Relaxed surfaces of Ba3Ag4Bi4 (Immm)

Miller indices refer to the conventional cell with roughly a = 5.2 Å, b = 7.9 Å, c = 16.9 Å. A slab's termination, or an adsorbate's site, needn't be the most stable one. Unless it was free, the lattice is the bulk crystal's, which may come from another functional.

A (011) slab (8 Ag, 6 Ba and 8 Bi atoms), relaxed in RPBE:
22
Lattice="5.2758 0 0 2.6379 9.4102 0 0 0 28.2567" pbc="T T F"
Bi 2.638 2.123 8.035
Ba 2.638 9.052 7.954
Ag 2.638 4.971 8.566
Bi 5.276 6.792 9.136
Ba 5.276 3.281 10.349
Ag 2.638 0.335 10.365
Ag 2.638 6.755 10.765
Bi 5.276 0.03 12.166
Bi 2.638 4.377 12.719
Ag 2.638 1.375 13.095
Ba 5.276 7.042 13.149
Ba 5.276 2.949 15.108
Ag 2.638 8.617 15.162
Bi 2.638 5.615 15.538
Bi 2.638 0.551 16.09
Ag 2.638 3.237 17.492
Ag 5.276 0.246 17.892
Ba 5.276 6.71 17.907
Bi 5.276 3.199 19.12
Ag 2.638 5.02 19.691
Bi 2.638 7.868 20.222
Ba 2.638 0.939 20.303

A (011) slab with H added as an adsorbate (16 Ag, 12 Ba, 16 Bi and 1 H atoms), relaxed in RPBE with the first 22 atoms held:
45
Lattice="2.6379 9.4102 0 -10.5515 0 0 0 0 28.2567" pbc="T T F"
Ba -7.914 9.052 6.704
Ba -2.638 9.052 6.704
Bi -7.914 2.123 6.785
Bi -2.638 2.123 6.785
Ag -7.914 4.971 7.316
Ag -2.638 4.971 7.316
Bi -5.276 6.792 7.886
Bi 0 6.792 7.886
Ag -7.914 0.335 9.115
Ag -2.638 0.335 9.115
Ba -5.276 3.281 9.099
Ba 0 3.281 9.099
Ag -7.914 6.755 9.515
Ag -2.638 6.755 9.515
Bi -5.276 0.03 10.916
Bi 0 0.03 10.916
Bi -7.914 4.377 11.469
Bi -2.638 4.377 11.469
Ag -7.914 1.375 11.845
Ag -2.638 1.375 11.845
Ba -5.276 7.042 11.899
Ba 0 7.042 11.899
Ba -0.002 2.934 13.849
Ba -5.266 2.938 13.855
Ag -2.617 8.644 13.893
Ag -7.921 8.629 13.954
Bi -7.925 5.621 14.277
Bi -2.623 5.639 14.266
Bi -7.912 0.557 14.864
Bi -2.618 0.568 14.914
Ag -7.935 3.266 16.193
Ag -2.613 3.321 16.215
Ag -5.292 0.212 16.63
Ba -5.246 6.686 16.564
Ag 0.059 0.217 16.731
Ba -0.018 6.689 16.67
Bi -5.281 3.246 17.855
Bi -0.004 3.195 17.907
Ag -7.89 4.915 18.479
Ag -2.666 5.03 18.48
Ba -2.706 1.033 18.97
Ba -7.86 1.065 19.014
Bi -2.701 7.881 18.992
Bi -7.828 7.743 19.148
H 0.848 7.9 19.101

A (011) slab with H added as an adsorbate (16 Ag, 12 Ba, 16 Bi and 1 H atoms), relaxed in RPBE with the first 22 atoms held:
45
Lattice="2.6379 9.4102 0 -10.5515 0 0 0 0 28.2567" pbc="T T F"
Ba -7.914 9.052 6.704
Ba -2.638 9.052 6.704
Bi -7.914 2.123 6.785
Bi -2.638 2.123 6.785
Ag -7.914 4.971 7.316
Ag -2.638 4.971 7.316
Bi -5.276 6.792 7.886
Bi 0 6.792 7.886
Ag -7.914 0.335 9.115
Ag -2.638 0.335 9.115
Ba -5.276 3.281 9.099
Ba 0 3.281 9.099
Ag -7.914 6.755 9.515
Ag -2.638 6.755 9.515
Bi -5.276 0.03 10.916
Bi 0 0.03 10.916
Bi -7.914 4.377 11.469
Bi -2.638 4.377 11.469
Ag -7.914 1.375 11.845
Ag -2.638 1.375 11.845
Ba -5.276 7.042 11.899
Ba 0 7.042 11.899
Ba 0.005 2.957 13.844
Ag -7.908 8.633 13.791
Ba -5.276 2.944 13.869
Ag -2.647 8.654 13.868
Bi -7.928 5.637 14.288
Bi -2.628 5.653 14.276
Bi -7.923 0.558 14.885
Bi -2.616 0.59 14.957
Ag -7.914 3.269 16.228
Ag -2.667 3.337 16.241
Ag 2.597 9.282 16.549
Ag -5.295 0.103 16.633
Ba -5.279 6.691 16.645
Ba -0.036 6.632 16.749
Bi 0.009 3.129 17.853
Bi -5.325 3.182 17.939
Ag -7.784 5.016 18.54
Ag -2.922 5.007 18.53
H 0.788 4.715 18.725
Ba -7.891 0.902 19.023
Ba -2.715 0.908 19.015
Bi -2.652 7.832 19.035
Bi -7.907 7.874 19.046

A (011) slab with S added as an adsorbate (16 Ag, 12 Ba, 16 Bi and 1 S atoms), relaxed in RPBE with the first 22 atoms held:
45
Lattice="2.6379 9.4102 0 -10.5515 0 0 0 0 28.2567" pbc="T T F"
Ba -7.914 9.052 6.704
Ba -2.638 9.052 6.704
Bi -7.914 2.123 6.785
Bi -2.638 2.123 6.785
Ag -7.914 4.971 7.316
Ag -2.638 4.971 7.316
Bi -5.276 6.792 7.886
Bi 0 6.792 7.886
Ag -7.914 0.335 9.115
Ag -2.638 0.335 9.115
Ba -5.276 3.281 9.099
Ba 0 3.281 9.099
Ag -7.914 6.755 9.515
Ag -2.638 6.755 9.515
Bi -5.276 0.03 10.916
Bi 0 0.03 10.916
Bi -7.914 4.377 11.469
Bi -2.638 4.377 11.469
Ag -7.914 1.375 11.845
Ag -2.638 1.375 11.845
Ba -5.276 7.042 11.899
Ba 0 7.042 11.899
Ba -5.277 2.95 13.812
Ba 0.007 2.904 13.758
Ag -7.937 8.536 13.963
Ag -2.611 8.573 14.013
Bi -2.6 5.538 14.342
Bi -7.942 5.52 14.375
Bi -7.911 0.497 14.714
Bi -2.632 0.569 14.75
Ag -7.745 2.961 16.324
Ag -2.807 3.108 16.339
Ag 0.03 0.353 16.641
Ba -5.235 6.811 16.619
Ba -0.035 6.938 16.633
Ag -5.301 0.432 16.721
Bi 0.007 3.38 17.779
Bi -5.273 3.251 18.081
Ag -7.856 5.087 18.161
Ag -2.69 5.147 18.328
Bi -7.911 7.847 18.876
Bi -2.643 7.946 18.968
Ba -2.509 1.01 19.35
Ba -8.034 0.985 19.364
S 0.006 2.498 20.228

A (011) slab with S added as an adsorbate (16 Ag, 12 Ba, 16 Bi and 1 S atoms), relaxed in RPBE with the first 22 atoms held:
45
Lattice="2.6379 9.4102 0 -10.5515 0 0 0 0 28.2567" pbc="T T F"
Ba -7.914 9.052 6.704
Ba -2.638 9.052 6.704
Bi -7.914 2.123 6.785
Bi -2.638 2.123 6.785
Ag -7.914 4.971 7.316
Ag -2.638 4.971 7.316
Bi -5.276 6.792 7.886
Bi 0 6.792 7.886
Ag -7.914 0.335 9.115
Ag -2.638 0.335 9.115
Ba -5.276 3.281 9.099
Ba 0 3.281 9.099
Ag -7.914 6.755 9.515
Ag -2.638 6.755 9.515
Bi -5.276 0.03 10.916
Bi 0 0.03 10.916
Bi -7.914 4.377 11.469
Bi -2.638 4.377 11.469
Ag -7.914 1.375 11.845
Ag -2.638 1.375 11.845
Ba -5.276 7.042 11.899
Ba 0 7.042 11.899
Ba -5.273 2.934 13.844
Ba 0.006 2.938 13.858
Ag -7.904 8.645 13.933
Ag -2.641 8.639 13.963
Bi -7.894 5.637 14.27
Bi -2.658 5.627 14.266
Bi -7.913 0.554 14.903
Bi -2.631 0.563 14.86
Ag -7.866 3.287 16.187
Ag -2.666 3.284 16.191
Ba -0.016 6.696 16.505
Ag -5.239 0.223 16.74
Ag -0.027 0.164 16.716
Ba -5.265 6.699 16.758
Bi -5.251 3.202 17.835
Bi 0.005 3.226 17.833
Ag -8.1 5.015 18.408
Ag -2.511 4.978 18.44
Ba -2.623 1.099 19.017
Ba -7.901 1.104 19.071
Bi -8.065 7.804 19.103
Bi -2.467 7.787 19.109
S -5.226 7.647 19.672

A (121) slab (16 Ag, 12 Ba and 16 Bi atoms), relaxed in r2SCAN+rVV10 with the first 22 atoms held:
44
Lattice="9.4804 0 0 -3.5976 11.4029 0 0 0 26.6569" pbc="T T F"
Ag 7.174 2.57 10.919
Bi 7.724 5.562 11.161
Ba 2.413 10.63 11.417
Bi 3.032 6.97 11.503
Ag 0.234 7.811 11.704
Ba 1.4 3.934 11.819
Ag 2.566 0.056 11.935
Bi -0.232 0.898 12.135
Ba 6.27 8.64 12.221
Bi 4.557 2.305 12.477
Ag 5.107 5.297 12.72
Ag -0.907 6.503 13.937
Bi -0.357 9.496 14.18
Ba 7.411 3.161 14.436
Bi 4.432 10.903 14.521
Ag 5.231 0.342 14.722
Ba 2.8 7.867 14.838
Ag 3.966 3.989 14.953
Ba 1.787 1.171 15.24
Bi 1.168 4.831 15.154
Bi 5.957 6.239 15.496
Ag 6.507 9.231 15.738
Bi 1.832 3.248 8.219
Bi 6.279 1.684 8.257
Ag 2.278 10.309 8.292
Ba 0.912 6.664 8.491
Ba 0.095 0.142 8.602
Ag -0.837 3.527 8.918
Bi 4.179 8.233 8.922
Ba 4.892 4.691 9.178
Ag 7.01 7.767 9.223
Bi -0.439 9.782 9.496
Ag 3.584 1.432 9.65
Ag 0.616 10.369 17.007
Bi 4.639 2.019 17.161
Ag 6.67 4.033 17.434
Ba -0.692 7.11 17.479
Bi 0.021 3.568 17.734
Ag 5.037 8.274 17.739
Ba 7.703 0.255 18.055
Ba 3.288 5.137 18.166
Ag 1.922 1.492 18.365
Bi 2.368 8.553 18.438
Bi -2.079 10.116 18.399

A (114) slab (16 Ag, 12 Ba and 16 Bi atoms), relaxed in r2SCAN+rVV10 with the first 20 atoms held:
44
Lattice="9.2194 0 0 1.1488 11.9016 0 0 0 26.8522" pbc="T T F"
Bi 7.967 6.373 11.351
Bi 7.489 11.348 11.559
Ba 7.78 2.697 11.842
Ba 4.61 5.766 11.939
Ag 4.877 9.808 11.904
Ag 4.343 1.724 11.974
Ba 1.44 8.836 12.036
Bi 1.73 0.184 12.319
Bi 1.253 5.16 12.527
Ag 7.222 8.674 13.004
Ag 9.486 11.693 13.848
Bi 5.087 3.305 14.325
Bi 4.61 8.281 14.533
Ba 6.049 11.531 14.816
Ba 1.73 2.699 14.913
Ag 1.997 6.741 14.878
Ag 2.612 10.558 14.948
Ba 7.78 5.768 15.01
Bi 9.219 9.018 15.293
Bi 7.593 2.092 15.501
Bi 1.556 9.392 8.181
Bi 9.348 2.379 8.548
Ag 5.111 5.917 8.702
Ba 2.823 0.082 8.943
Ba 1.505 5.647 8.859
Ag 6.639 1.348 9.136
Ag 7.295 4.304 9.104
Ba 7.475 8.955 9.068
Bi 4.471 3.2 9.185
Bi 4.067 8.379 9.477
Ag 9.937 11.601 9.887
Ag 1.933 2.829 10.88
Ag 4.407 5.636 15.972
Ag 6.772 8.766 16.965
Bi 2.273 0.086 17.376
Ag 8.265 4.161 17.748
Bi 1.869 5.265 17.667
Ag 8.92 7.117 17.716
Ba 9.233 11.412 17.784
Ba 3.517 8.383 17.909
Ba 4.835 2.818 17.993
Ag 1.229 2.548 18.151
Bi 6.211 6.086 18.304
Bi 5.933 10.975 18.671

A (132) slab (20 Ag, 15 Ba and 20 Bi atoms), relaxed in r2SCAN+rVV10 with the first 21 atoms held:
55
Lattice="9.4804 0 0 -2.1976 15.6308 0 0 0 26.5289" pbc="T T F"
Ba -0.67 8.632 11.577
Ag -1.574 14.84 11.683
Ag 5.366 9.545 11.925
Bi 2.568 10.41 11.959
Bi 7.357 11.857 12.023
Bi 4.641 3.61 12.304
Bi -0.051 5.057 12.368
Ag 6.631 5.922 12.402
Ag 4.091 0.627 12.644
Ba 3.187 6.835 12.75
Ba 7.798 2.139 13.264
Ba 0.73 13.074 13.779
Ag 2.024 3.651 13.885
Ag 6.766 13.987 14.127
Bi 1.474 0.669 14.225
Bi 3.968 14.852 14.161
Bi 6.041 8.053 14.506
Bi 1.349 9.5 14.57
Ag -1.449 10.364 14.604
Ag 5.491 5.07 14.846
Ba 4.587 11.277 14.952
Bi 4.643 11.902 7.675
Bi -0.394 10.469 8.019
Ba -1.797 13.628 8.289
Ag 2.013 12.284 8.509
Ag -0.811 7.747 8.576
Ba 2.905 8.94 8.65
Ag 6.38 10.471 9.427
Ba 7.327 4.19 9.474
Bi 1.09 5.795 9.582
Bi 8.281 0.778 9.891
Bi 5.964 7.434 9.863
Ag 3.937 5.388 9.967
Bi 1.071 14.758 10.175
Ag 5.571 1.216 10.486
Ba 1.85 2.363 10.534
Ag 0.333 11.769 10.545
Ba 4.309 13.412 10.901
Ba -0.392 6.498 15.628
Ba 4.265 1.916 15.995
Ag 0.544 3.062 16.043
Ag 3.585 8.14 15.984
Bi 2.847 5.151 16.354
Bi 7.314 3.501 16.638
Ag -0.02 14.521 16.562
Bi 7.434 12.476 16.666
Bi 2.827 14.114 16.947
Ba 8.269 0.089 17.055
Ag 7.018 9.439 17.102
Ba 1.013 10.969 17.879
Ag 1.904 7.625 18.02
Ag 4.728 12.162 17.953
Ba 5.715 6.281 18.24
Bi 4.311 9.441 18.51
Bi -0.725 8.008 18.854
